Relaxed structures: amorphous SiO2/HfO2 with an oxide layer of 50% Na and 50% W

Each slab has the added oxide between SiO2 below and HfO2 above. Learned potentials melted, quenched and relaxed it. DFT then relaxed only its middle, for up to 12 steps.

A slab (Hf24Na4O110Si24W4), relaxed in r2SCAN:
166
Lattice="10.5 0 0 0 10.5 0 0 0 30" pbc="T T F"
O 8.393 4.509 5.403
O 8.244 7.063 5.393
O 7.973 9.884 5.478
O 0.347 5.81 5.614
O 7.394 2.097 5.745
O 5.726 4.216 5.878
O 3.001 4.612 5.907
Si 9.213 5.822 5.93
O 9.852 1.128 6.082
Si 7.237 3.66 6.182
Si 8.273 8.459 6.235
Si 8.248 0.815 6.254
O 0.649 3.451 6.325
Si 1.443 4.853 6.418
O 4.195 2.248 6.514
Si 4.308 3.884 6.602
O 9.821 8.393 6.671
Si 0.405 1.994 6.962
O 1.873 1.411 7.212
O 1.326 9.439 7.481
Si 3.43 1.327 7.602
O 9.158 5.789 7.557
O 7.431 8.527 7.65
O 3.8 10.243 7.707
O 7.784 0.582 7.808
O 7.485 3.846 7.795
O 1.698 5.361 7.948
Si 0.031 8.687 8.074
O 4.382 4.26 8.206
O 3.086 7.684 8.269
Si 2.68 9.255 8.329
O 10.147 2.132 8.357
Si 8.338 4.94 8.653
Si 7.905 9.722 8.689
Si 1.965 6.646 8.887
O 0.535 7.417 8.944
O 9.495 9.501 9.018
O 3.798 1.893 9.074
Si 4.483 3.278 9.519
O 7.398 5.997 9.455
O 9.299 4.161 9.712
Si 10.061 2.718 9.846
O 2.237 9.683 9.824
O 6.98 9.858 9.996
O 5.915 3.086 10.302
O 4.859 6.165 10.283
O 2.247 6.263 10.428
O 0.985 2.876 10.636
O 3.489 3.97 10.582
O 9.202 1.62 10.688
Si 6.424 6.269 10.715
O 4.488 9.661 10.95
Si 3.566 5.527 10.989
Si 6.037 9.314 11.208
Si 2.87 9.85 11.326
O 6.513 7.75 11.351
O 2.403 0.884 11.787
Si 6.412 3.5 11.834
O 6.731 5.097 11.786
Si 1.513 2.211 12.057
Si 9.035 1.7 12.304
Na 0.745 7.236 12.251
O 7.75 2.755 12.401
O 2.405 8.769 12.367
O 3.59 5.514 12.598
O 6.293 10.011 12.64
O 0.066 2.009 12.847
O 5.125 3.272 12.801
O 2.429 3.167 13.045
O 9.588 5.646 12.987
O 8.668 0.331 13.091
Si 3.787 4.044 13.342
Si 7.281 10.399 13.854
Na 3.531 8.389 14.228
W 8.815 5.105 14.463
O 6.973 5.179 14.529
O 6.853 1.185 14.704
O 9.34 3.505 14.91
O 4.013 4.432 14.883
O 7.328 9.091 14.862
O 0.006 9.491 15.228
O 5.131 7.459 15.649
O 9.372 6.223 15.746
O 2.033 7.233 15.688
Na 9.978 1.512 15.829
Hf 5.582 5.277 16.004
O 2.714 9.742 16.025
O 5.431 10.136 16.248
Na 2.869 3.252 16.501
W 6.413 8.512 16.458
W 1.063 9.112 16.527
Hf 6.501 1.608 16.612
O 5.961 3.485 16.67
O 6.996 6.599 16.875
O 1.163 4.92 17.043
W 2.219 6.376 17.249
O 8.262 1.496 17.361
O 3.816 5.495 17.377
O 8.054 8.798 17.376
O 0.359 7.591 17.536
O 2.894 1.328 17.605
Hf 8.893 6.94 17.642
Hf 3.894 10.106 17.737
O 0.689 10.363 17.726
O 2.817 8.13 18.044
O 0.219 2.484 18.157
O 5.366 1.075 18.277
O 5.641 8.734 18.276
O 9.145 5.102 18.57
Hf 0.555 4.311 19.054
Hf 1.704 1.359 19.165
Hf 9.038 1.812 19.219
O 5.745 5.271 19.173
O 1.958 5.975 19.204
O 2.303 3.358 19.476
O 7.963 7.12 19.479
O 7.424 2.997 19.648
O 2.825 10.156 19.617
Hf 3.87 5.003 19.817
O 7.745 0.323 19.888
Hf 7.518 5.092 19.906
Hf 6.927 8.905 19.958
Hf 5.97 1.597 20.079
Hf 2.501 8.157 20.148
O 10.422 0.65 20.232
O 4.72 3.238 20.431
O 4.066 6.951 20.449
O 10.032 3.363 20.482
O 0.714 7.673 20.691
O 5.455 10.196 20.834
O 6.441 7.743 21.511
O 8.687 8.83 21.617
O 8.223 4.841 21.815
O 3.116 5.168 22.014
Hf 9.541 0.198 22.088
O 5.747 1.786 22.123
O 5.644 5.233 22.133
O 3.183 8.638 22.138
O 3.133 1.788 22.174
O 8.454 1.891 22.152
Hf 10.192 7.257 22.34
O 0.361 5.261 22.357
Hf 4.623 3.514 22.51
Hf 4.729 7.048 22.54
Hf 9.791 3.459 22.617
O 0.433 1.602 22.681
Hf 4.53 0.227 22.853
O 0.455 9.205 22.887
Hf 7.304 8.469 23.211
O 5.329 8.996 23.342
Hf 7.215 5.161 23.535
O 8.608 6.894 23.547
Hf 7.083 1.848 23.688
Hf 1.909 5.263 23.659
O 8.043 10.369 23.65
Hf 2.009 1.984 23.821
Hf 2.149 8.61 23.797
O 5.977 3.6 24.018
O 6.178 6.835 24.037
O 3.256 3.585 24.05
O 3.334 6.876 24.059
O 0.88 7.019 24.101
O 2.71 0.065 24.245
O 8.452 3.518 24.169
O 0.778 3.593 24.222
O 5.467 0.905 24.428

A slab (Hf24Na4O110Si24W4), relaxed in r2SCAN:
166
Lattice="10.5 0 0 0 10.5 0 0 0 29" pbc="T T F"
O 4.413 2.258 5.012
O 3.94 5.146 5.062
O 2.058 3.404 5.201
O 4.41 7.723 5.316
O 5.436 10.142 5.403
O 2.868 0.084 5.473
Si 3.628 3.621 5.546
O 1.858 6.798 5.471
O 9.622 7.086 5.52
O 0.536 1.276 5.709
O 7.02 7.79 5.678
Si 4.308 0.776 5.76
Si 3.434 6.524 5.798
O 0.703 9.109 5.89
O 10.113 3.799 6.041
Si 5.616 8.594 5.967
Si 0.883 2.815 6.13
Si 0.564 7.515 6.148
O 7.891 5.193 6.151
Si 1.424 10.497 6.209
Si 8.194 6.815 6.271
Si 8.693 3.921 6.815
O 8.135 2.381 6.862
O 3.928 3.719 7.135
O 4.317 1.161 7.352
O 3.536 6.479 7.408
O 1.507 2.741 7.646
O 5.439 8.671 7.584
O 0.491 7.145 7.744
O 1.609 0.13 7.831
O 6.822 0.281 7.88
O 8.406 7.182 7.852
Si 7.302 1.797 8.146
Si 4.563 2.6 8.089
O 6.127 2.892 8.187
O 8.848 4.271 8.375
Si 1.221 1.483 8.633
Si 6.03 9.64 8.734
O 10.134 1.591 8.826
Si 9.74 7.282 8.79
Si 3.681 6.54 8.988
O 5.271 6.535 9.442
O 9.858 8.727 9.495
O 4.078 2.647 9.602
O 7.82 1.708 9.692
O 3.064 5.212 9.698
O 2.833 7.775 9.661
O 7.079 8.936 9.744
O 4.823 10.148 9.712
Si 8.841 4.685 9.919
O 9.698 6.088 9.927
O 1.853 1.587 10.116
Si 9.343 1.776 10.223
O 7.338 5.005 10.489
O 9.447 3.372 10.742
Si 3.154 2.225 10.844
Si 6.048 5.976 10.772
O 9.861 0.463 11.047
Si 10.001 9.329 11.005
Si 2.401 7.97 11.237
Si 3.297 5.11 11.307
Si 4.576 10.143 11.326
Si 7.134 8.714 11.356
O 0.945 8.691 11.488
O 4.904 5.204 11.634
O 3.933 1.09 11.713
O 2.874 3.583 11.731
O 6.591 7.218 11.658
O 8.678 8.823 11.827
O 3.546 8.981 11.83
O 2.554 6.46 11.905
O 6.037 9.772 12.001
Na 8.051 3.764 13.021
O 6.42 2.171 13.067
O 1.435 1.627 13.411
O 8.985 1.652 13.463
O 10.405 3.959 13.811
Na 3.548 2.347 14.086
W 10.473 2.111 14.292
W 6.579 1.021 14.392
O 4.916 0.441 14.532
Na 5.011 8.643 14.52
O 7.584 9.979 14.509
O 1.078 6.242 14.838
O 8.059 5.013 14.904
Na 2.178 10.34 15.346
O 3.089 8.069 15.379
Hf 9.963 5.022 15.489
O 6.589 7.524 15.488
O 0.016 0.719 15.55
O 6.947 1.894 15.911
O 10.24 3.072 16.066
O 2.801 2.03 16.205
W 2.095 6.867 16.203
O 9.222 7.274 16.182
Hf 7.822 8.854 16.243
Hf 6.996 5.803 16.377
O 5.637 4.536 16.848
O 3.102 5.63 16.993
O 0.646 5.488 17.217
O 6.164 9.626 17.226
O 8.71 0.003 17.445
O 1.235 7.936 17.436
Hf 10.366 1.479 17.473
O 1.669 0.256 17.582
O 8.55 5.203 17.623
O 4.816 1.35 17.771
Hf 6.85 1.41 17.947
W 3.082 1.79 17.947
O 5.561 6.851 18.03
Hf 9.848 6.928 18.123
O 8.727 2.411 18.259
O 8.045 8.068 18.323
O 1.231 2.799 18.35
O 3.538 3.465 18.651
Hf 5.112 4.92 18.739
Hf 1.768 4.706 18.804
Hf 5.47 8.597 18.812
O 3.558 8.753 18.878
O 6.495 3.155 18.968
Hf 1.756 9.511 19.173
Hf 8.286 4.072 19.332
Hf 8.816 9.667 19.328
O 10.428 8.442 19.39
O 10.384 0.491 19.5
O 6.937 0.102 19.552
O 2.994 0.713 19.554
O 10.357 5.455 19.566
O 3.333 5.748 19.575
O 6.906 5.507 19.662
O 1.625 2.196 21.189
O 5.126 2.193 21.186
O 8.626 2.193 21.186
O 1.625 7.446 21.196
O 5.124 7.444 21.191
O 8.63 7.443 21.194
O 1.627 4.92 21.388
O 5.126 4.919 21.387
O 8.629 4.918 21.386
O 1.627 10.168 21.386
O 5.128 10.167 21.383
O 8.631 10.166 21.386
Hf 3.378 0.783 21.671
Hf 6.88 0.781 21.671
Hf 10.379 0.783 21.673
Hf 3.377 6.034 21.679
Hf 6.878 6.032 21.677
Hf 10.377 6.034 21.68
Hf 1.626 3.446 22.774
Hf 5.127 3.444 22.772
Hf 8.627 3.444 22.772
Hf 1.627 8.699 22.779
Hf 5.128 8.697 22.775
Hf 8.63 8.696 22.777
O 3.379 2.152 23.142
O 6.877 2.152 23.14
O 10.374 2.151 23.145
O 6.875 7.404 23.146
O 3.376 4.592 23.202
O 6.877 4.592 23.2
O 10.377 4.591 23.202
O 3.383 7.403 23.151
O 10.375 7.401 23.154
O 3.377 9.845 23.198
O 6.879 9.845 23.198
O 10.38 9.843 23.202

A slab (Hf24Na4O110Si24W4), relaxed in r2SCAN:
166
Lattice="10.5 0 0 0 10.5 0 0 0 29" pbc="T T F"
O 0.461 9.756 5.014
O 0.655 1.933 5.119
O 9.621 7.134 5.209
O 3.019 0.403 5.447
O 9.746 4.379 5.513
Si 1.363 0.512 5.623
Si 9.87 8.713 5.707
O 8.379 9.39 5.697
Si 10.28 2.947 6.104
O 5.738 10.232 6.126
Si 9.252 5.818 6.157
Si 4.124 10.233 6.504
O 8.962 2.128 6.642
O 7.651 5.815 6.562
O 4.944 6.432 6.64
O 3.642 8.702 6.565
Si 7.14 9.61 6.754
O 2.16 6.698 7.103
O 1.25 0.537 7.239
O 0.056 8.493 7.16
Si 3.674 7.267 7.275
O 0.745 3.134 7.419
Si 6.43 6.566 7.355
O 6.796 8.162 7.418
O 10.139 5.967 7.513
Si 0.728 7.141 7.756
O 7.773 0.113 7.868
O 4.055 0.388 7.997
Si 8.644 1.46 8.094
Si 0.999 1.764 8.276
O 10.061 1.322 8.91
O 6.143 5.999 8.876
O 3.961 7.389 8.87
O 7.752 2.34 9.132
O 2.258 2.001 9.168
O 0.996 7.39 9.31
Si 3.498 1.006 9.399
O 4.324 4.516 9.615
Si 4.685 6.12 9.667
O 3.001 10.257 10.245
O 4.426 1.974 10.29
Na 7.884 4.936 10.289
Si 7.394 1.957 10.703
O 6.562 0.573 10.802
Si 4.801 3.453 10.783
Si 0.988 7.57 10.914
O 6.433 3.275 11.03
O 4.588 6.464 11.216
O 10.227 8.54 11.299
O 2.386 8.137 11.465
O 8.695 1.718 11.608
O 0.795 6.109 11.582
O 4.946 9.157 11.582
Si 3.345 9.432 11.585
O 1.357 2.69 11.667
O 8.728 6.483 11.742
O 9.576 4.053 11.755
O 7.577 8.886 11.791
Si 6.336 9.92 11.92
Si 8.912 8.074 12.145
O 4.237 4.064 12.187
Si 9.967 5.492 12.296
W 10.382 2.288 12.448
Si 4.382 5.653 12.639
O 0.449 0.491 12.949
O 2.976 10.247 12.916
O 5.812 5.903 13.323
O 6.231 0.108 13.393
O 3.291 6.185 13.672
O 9.251 8.066 13.72
O 10.079 5.661 13.902
O 10.446 2.89 14.059
W 1.617 10.369 14.308
O 6.064 8.334 14.517
Na 4.75 1.85 14.598
Si 6.193 6.715 14.67
Si 9.185 6.756 14.73
O 7.678 6.23 14.84
O 6.983 2.756 14.872
Si 6.488 9.877 14.859
O 2.35 8.748 14.981
O 2.378 1.171 15.142
O 8.079 9.972 15.167
O 0.134 10.105 15.372
Hf 3.24 6.987 15.549
O 5.159 6.385 15.867
O 5.609 0.095 15.99
Na 0.659 3.745 16.041
O 9.585 7.118 16.209
O 8.943 4.42 16.287
O 1.893 5.942 16.305
W 7.561 3.286 16.421
Na 0.832 8.271 16.53
O 8.997 1.688 16.6
W 9.126 10.451 16.687
O 6.314 4.452 16.893
O 7.812 9.887 17.738
O 0.83 2.123 17.827
O 6.819 2.057 17.761
O 3.708 7.218 17.809
O 3.621 9.871 17.901
O 0.046 9.995 17.863
O 3.771 1.854 18.02
Hf 9.191 5.998 17.996
O 7.26 6.926 18.01
Hf 5.342 0.516 18.055
O 3.729 4.67 18.054
O 0.281 4.707 18.224
Hf 5.429 5.835 18.189
O 0.402 7.208 18.324
Hf 2.045 0.641 18.374
Hf 2.015 5.752 18.467
O 8.394 4.28 18.845
O 5.638 9.498 19.366
Hf 0.306 3.078 19.468
Hf 3.859 3.23 19.54
Hf 3.739 8.441 19.484
Hf 7.277 2.898 19.627
O 5.67 4.279 19.566
Hf 7.34 8.331 19.556
Hf 0.107 8.608 19.695
O 1.928 9.559 19.71
O 2.064 4.215 19.86
O 5.429 7.017 19.936
O 2.024 1.713 20.045
O 5.504 1.672 19.969
O 9.086 1.967 20.025
O 9.009 6.921 19.958
O 8.893 9.482 19.951
O 2.281 6.987 20.053
O 0.293 2.892 21.676
O 3.79 2.893 21.673
O 7.292 2.894 21.674
O 0.296 8.145 21.67
O 3.794 8.143 21.671
O 7.296 8.145 21.671
O 0.293 0.365 21.87
O 3.793 0.366 21.866
O 7.295 0.368 21.868
O 0.29 5.617 21.87
O 3.794 5.617 21.869
O 7.291 5.616 21.868
Hf 2.042 1.48 22.158
Hf 5.544 1.481 22.155
Hf 9.044 1.482 22.159
Hf 2.042 6.73 22.154
Hf 5.543 6.732 22.155
Hf 9.04 6.73 22.156
Hf 0.291 4.144 23.26
Hf 3.792 4.144 23.258
Hf 7.29 4.144 23.258
Hf 0.293 9.392 23.257
Hf 3.793 9.394 23.256
Hf 7.294 9.395 23.256
O 2.043 2.849 23.631
O 5.542 2.848 23.628
O 9.044 2.85 23.631
O 2.042 8.099 23.625
O 5.545 8.1 23.626
O 9.043 8.099 23.627
O 2.043 0.04 23.683
O 5.542 0.04 23.68
O 9.042 0.041 23.685
O 2.042 5.29 23.681
O 5.542 5.29 23.683
O 9.039 5.29 23.684

A slab (Hf24Na4O110Si24W4), relaxed in r2SCAN:
166
Lattice="10.5 0 0 0 10.5 0 0 0 30" pbc="T T F"
O 3.448 8.718 5.408
O 6.03 9.548 5.537
O 0.634 7.739 5.562
O 8.596 8.468 5.896
O 4.009 0.845 6.004
Si 2.166 7.961 6.134
Si 4.506 9.771 6.119
O 7.993 0.663 6.169
O 9.42 3.087 6.288
Si 7.485 9.611 6.31
O 9.349 5.873 6.379
O 2.666 6.396 6.36
O 3.148 3.468 6.471
Si 9.773 7.464 6.452
O 10.472 0.589 6.554
Si 9.185 1.55 6.847
Si 3.411 1.947 7.067
Si 9.834 4.478 7.093
Si 2.521 4.906 7.068
O 0.948 4.583 7.242
O 1.863 9.152 7.248
Si 1.078 0.036 7.609
O 2.069 1.305 7.725
O 4.611 9.432 7.717
O 7.209 9.273 7.873
O 10.144 7.732 8.029
O 8.902 1.745 8.447
O 4.399 2.02 8.364
O 3.348 5.159 8.425
O 9.188 4.302 8.581
Si 5.838 8.989 8.671
O 0.243 10.16 8.949
O 5.655 7.423 9.06
Si 10.406 8.622 9.361
Si 9.096 2.959 9.519
Si 3.978 1.999 9.928
Si 3.295 4.948 10.012
O 5.902 9.82 10.049
O 3.245 3.379 10.331
O 1.149 8.214 10.343
O 9.073 8.473 10.271
O 10.454 2.787 10.408
O 2.983 0.82 10.468
O 1.925 5.567 10.55
O 7.256 5.997 10.526
Si 5.798 6.687 10.488
O 7.888 2.998 10.612
O 4.599 5.634 10.689
O 5.32 1.897 10.808
O 9.858 5.654 11.166
Si 6.183 9.386 11.582
Si 8.347 5.845 11.711
O 5.747 7.818 11.686
Si 0.879 5.577 11.766
Si 8.917 8.652 11.889
Si 0.227 2.725 12.026
Si 1.242 8.483 11.961
Si 2.557 0.71 12.054
O 7.704 9.674 12.06
Si 7.838 3.056 12.262
O 2.376 9.592 12.328
O 1.169 1.468 12.357
Si 5.269 1.462 12.368
O 10.336 9.14 12.448
O 0.91 4.136 12.52
O 8.416 7.238 12.55
O 7.792 4.642 12.643
O 1.268 6.953 12.607
O 5.396 10.355 12.572
O 9.282 2.485 12.754
O 3.712 1.571 12.879
O 6.561 2.284 12.938
Na 7.21 7.066 14.572
O 9.099 8.807 14.998
O 9.073 5.54 15.142
Na 0.567 6.97 15.359
O 2.448 5.597 15.611
O 2.032 9.174 15.697
O 7.421 3.45 15.954
O 1.759 2.922 16.216
O 6.8 8.665 16.346
Na 10.355 1.899 16.59
W 8.287 4.838 16.553
O 6.85 6.075 16.607
Na 5.872 1.972 16.689
W 2.715 4.282 16.738
W 8.584 8.822 16.662
O 4.214 7.668 16.821
O 4.308 0.16 16.894
W 3.266 9.215 16.918
O 4.42 3.722 16.966
O 9.59 7.396 17.215
O 9.704 3.939 17.323
O 9.128 10.43 17.328
Hf 5.904 7.291 17.896
O 2.564 4.823 18.49
O 2.56 9.434 18.555
O 7.681 8.204 18.683
O 8.195 5.376 18.779
O 0.398 1.976 19.031
O 3.156 2.014 19.049
O 5.641 1.983 19.029
O 5.471 5.57 18.997
O 5.322 9.037 19.023
O 8.39 2.038 19.061
Hf 4.36 3.716 19.286
O 0.213 5.528 19.254
O 10.486 8.973 19.265
Hf 4.319 0.329 19.382
Hf 9.632 0.373 19.387
Hf 9.583 3.736 19.405
Hf 9.501 7.14 19.39
O 2.73 7.259 20.298
O 8.05 0.034 20.552
Hf 1.766 2.02 20.57
Hf 7.011 1.983 20.553
Hf 6.883 5.494 20.579
Hf 1.754 5.56 20.552
Hf 6.761 8.847 20.573
Hf 1.64 8.896 20.555
O 2.865 0.136 20.766
O 8.107 3.79 20.832
O 2.952 3.86 20.77
O 8.147 7.141 20.859
O 5.584 0.248 21.005
O 0.351 0.337 21.036
O 0.393 3.654 21.02
O 5.606 3.718 20.954
O 0.336 7.243 21.086
O 5.661 7.208 21.077
O 1.509 1.985 22.691
O 6.759 1.974 22.692
O 1.511 5.473 22.686
O 6.761 5.477 22.689
O 1.511 8.976 22.69
O 6.762 8.971 22.691
O 4.234 1.974 22.884
O 9.482 1.979 22.882
O 4.236 5.474 22.882
O 9.485 5.477 22.879
O 4.235 8.973 22.882
O 9.487 8.979 22.884
Hf 0.099 0.23 23.174
Hf 5.35 0.224 23.175
Hf 0.102 3.728 23.172
Hf 5.351 3.725 23.174
Hf 0.102 7.225 23.17
Hf 5.354 7.223 23.175
Hf 2.765 1.976 24.273
Hf 8.016 1.976 24.275
Hf 2.766 5.473 24.27
Hf 8.019 5.474 24.272
Hf 2.767 8.973 24.272
Hf 8.017 8.974 24.273
O 1.473 0.231 24.644
O 6.722 0.225 24.645
O 1.474 3.731 24.648
O 6.725 3.728 24.645
O 1.475 7.225 24.642
O 6.726 7.226 24.648
O 3.913 0.222 24.697
O 9.163 0.227 24.7
O 3.916 3.724 24.698
O 9.166 3.726 24.698
O 3.915 7.223 24.698
O 9.167 7.224 24.694

A slab (Hf24Na4O110Si24W4), relaxed in r2SCAN:
166
Lattice="10.5 0 0 0 10.5 0 0 0 29" pbc="T T F"
O 6.463 9.793 5.13
O 0.962 0.732 5.184
O 8.982 10.395 5.191
O 3.79 0.089 5.412
O 9.45 2.54 5.432
O 8.366 7.775 5.368
O 7.145 3.904 5.511
O 9.337 5.275 5.741
Si 7.912 9.303 5.709
Si 9.97 1.032 5.791
O 4.889 5.607 5.814
O 4.597 8.189 5.858
Si 2.286 0.317 6.048
Si 5.062 9.721 5.968
O 4.737 3.018 6.054
Si 8.681 3.822 6.079
Si 5.747 4.28 6.246
Si 9.066 6.73 6.423
Si 4.341 6.861 6.719
O 0.046 7.358 6.753
O 1.889 9.407 6.759
O 2.49 1.681 6.921
O 2.732 6.909 7.064
Si 3.699 2.698 7.244
Si 1.471 7.931 7.317
O 7.829 9.237 7.343
O 9.979 0.842 7.407
O 5.452 10.163 7.507
O 8.748 3.639 7.699
O 8.011 6.479 7.683
O 3.157 4.156 7.784
O 6.177 4.528 7.797
O 5.326 6.929 8.029
O 0.675 4.201 8.423
Si 6.609 5.971 8.403
Si 6.807 9.943 8.397
O 4.516 2.015 8.463
Si 9.442 0.869 8.933
O 1.374 8.307 8.911
O 7.821 0.627 8.979
Si 9.719 3.78 8.958
Si 2.14 4.288 9.022
O 2.706 0.128 9.504
O 7.003 8.691 9.451
O 9.694 2.308 9.669
Si 4.06 1.078 9.767
Si 1.43 9.65 9.836
O 10.422 10.327 9.753
O 2.122 2.955 9.91
O 9.187 4.907 9.947
O 2.387 5.594 9.937
O 6.665 6.18 10.017
O 5.365 0.075 10.128
Si 7.203 7.608 10.62
O 3.875 1.883 11.18
O 8.668 7.16 11.223
Si 9.298 5.592 11.43
O 1.471 9.092 11.396
Si 2.452 2.681 11.492
Si 1.996 5.602 11.534
O 4 8.903 11.462
Si 5.392 9.686 11.561
O 0.403 5.839 11.686
O 6.484 8.482 11.801
Na 9.762 9.016 12.012
O 2.579 4.207 12.121
O 1.357 1.848 12.231
Na 9.731 2.561 12.275
O 2.679 6.842 12.295
Si 2.71 8.45 12.288
O 8.667 4.669 12.515
O 5.471 0.209 12.779
O 8.759 0.237 13.012
O 2.708 9.022 13.784
Na 1.79 0.641 13.921
Na 7.373 3.793 14.05
Si 5.433 0.602 14.358
W 8.72 0.579 14.72
O 6.846 1.334 14.668
O 4.182 1.531 14.765
O 9.178 2.399 14.776
O 3.353 3.97 15.008
O 10.447 10.444 15.084
O 5.224 9.677 15.174
O 5.899 4.992 15.26
O 3.628 6.762 15.527
O 7.958 9.697 15.638
Hf 3.351 8.841 15.721
W 4.275 5.148 15.954
O 8.41 4.779 16.081
O 1.203 2.615 16.164
O 2.482 0.148 16.286
Hf 3.087 2.218 16.341
O 7.078 7.267 16.328
Hf 9.875 3.302 16.465
O 1.542 8.293 16.45
Hf 6.466 9.238 16.934
Hf 0.59 10.215 17.025
W 7.155 5.669 17.07
O 9.441 1.096 17.188
O 6.041 0.678 17.388
O 3.666 3.972 17.398
O 0.345 5.287 17.431
O 4.565 8.578 17.439
O 6.519 3.4 17.55
O 5.318 5.668 17.634
Hf 1.008 7.093 17.935
O 10.046 8.57 17.903
O 3.828 1.551 18.232
O 9.258 3.369 18.311
W 5.919 2.092 18.532
O 7.998 6.111 18.556
O 2.805 6.622 18.619
O 1.04 0.923 18.66
O 7.219 8.86 18.724
O 2.281 9.218 19.166
Hf 9.441 1.382 19.265
O 1.938 4.237 19.44
Hf 0.02 4.585 19.387
Hf 3.78 4.843 19.366
Hf 4.019 8.185 19.386
O 7.356 1.629 19.452
Hf 8.871 8.239 19.518
Hf 2.818 0.6 19.664
O 10.383 6.634 19.837
O 4.981 3.113 19.894
O 4.607 10.041 20.016
O 9.708 9.978 20.036
O 4.852 6.458 20.096
O 10.451 2.768 20.213
O 3.61 1.204 21.679
O 8.863 1.21 21.665
O 3.61 4.694 21.686
O 8.863 4.706 21.665
O 3.613 8.192 21.678
O 8.865 8.204 21.662
O 0.887 1.206 21.874
O 6.133 1.206 21.862
O 0.888 4.704 21.877
O 6.135 4.704 21.868
O 0.891 8.207 21.869
O 6.136 8.202 21.858
Hf 5.015 2.954 22.164
Hf 10.272 2.956 22.157
Hf 5.018 6.452 22.163
Hf 10.274 6.456 22.153
Hf 5.02 9.952 22.156
Hf 10.275 9.956 22.154
Hf 7.604 1.206 23.247
Hf 7.607 4.706 23.25
Hf 7.606 8.205 23.245
Hf 2.355 1.202 23.265
Hf 2.353 4.701 23.27
Hf 2.355 8.201 23.263
O 3.646 2.946 23.643
O 8.894 2.96 23.622
O 3.646 6.45 23.638
O 8.895 6.46 23.617
O 3.647 9.947 23.626
O 8.894 9.957 23.614
O 1.203 2.953 23.694
O 6.455 2.956 23.684
O 1.203 6.456 23.69
O 6.455 6.459 23.684
O 1.204 9.954 23.691
O 6.455 9.956 23.677
